Relaxed crystal structures

ScTi8N9 (I4/mmm), relaxed in r2SCAN:
{"group": "I4/mmm", "cell": {"a": 9.036, "c": 4.258}, "sites": [["Sc", "2a", 0, 0, 0], ["Ti", "8h", 0.3323, 0.3323, 0], ["Ti", "8i", 0.3364, 0, 0], ["N", "2b", 0, 0, 0.5], ["N", "8h", 0.1696, 0.1696, 0], ["N", "8j", 0.1671, 0.5, 0]]}

Sc2Ti6TaN9 (P-31m), relaxed in r2SCAN:
{"group": "P-31m", "cell": {"a": 5.275, "c": 7.432}, "sites": [["Ta", "1a", 0, 0, 0], ["Sc", "2c", "1/3", "2/3", 0], ["Ti", "6k", 0.3367, 0, 0.3393], ["N", "6k", 0.6711, 0, 0.1742], ["N", "1b", 0, 0, 0.5], ["N", "2d", "1/3", "2/3", 0.5]]}

ScHf2Ti6N9 (P-31m), relaxed in r2SCAN:
{"group": "P-31m", "cell": {"a": 5.326, "c": 7.452}, "sites": [["Sc", "1a", 0, 0, 0], ["Hf", "2c", "1/3", "2/3", 0], ["Ti", "6k", 0.3308, 0, 0.3435], ["N", "6k", 0.6657, 0, 0.1752], ["N", "1b", 0, 0, 0.5], ["N", "2d", "1/3", "2/3", 0.5]]}

ScHf2Ti6N9 (R-3m), relaxed in r2SCAN:
{"group": "R-3m", "cell": {"a": 3.046, "c": 68.067}, "sites": [["Sc", "3a", 0, 0, 0], ["Hf", "6c", 0, 0, 0.7418], ["Ti", "6c", 0, 0, 0.3708], ["Ti", "6c", 0, 0, 0.4468], ["Ti", "6c", 0, 0, 0.149], ["N", "6c", 0, 0, 0.6863], ["N", "6c", 0, 0, 0.0546], ["N", "6c", 0, 0, 0.0958], ["N", "6c", 0, 0, 0.7977], ["N", "3b", 0, 0, 0.5]]}

ScHf2Ti6N9 (R-3), relaxed in r2SCAN:
{"group": "R-3", "cell": {"a": 5.325, "c": 22.357}, "sites": [["Sc", "3a", 0, 0, 0], ["Hf", "6c", 0, 0, 0.3335], ["Ti", "18f", 0.3309, 0.0007, 0.1144], ["N", "18f", 0.6662, 0.0001, 0.0584], ["N", "3b", 0, 0, 0.5], ["N", "6c", 0, 0, 0.1672]]}
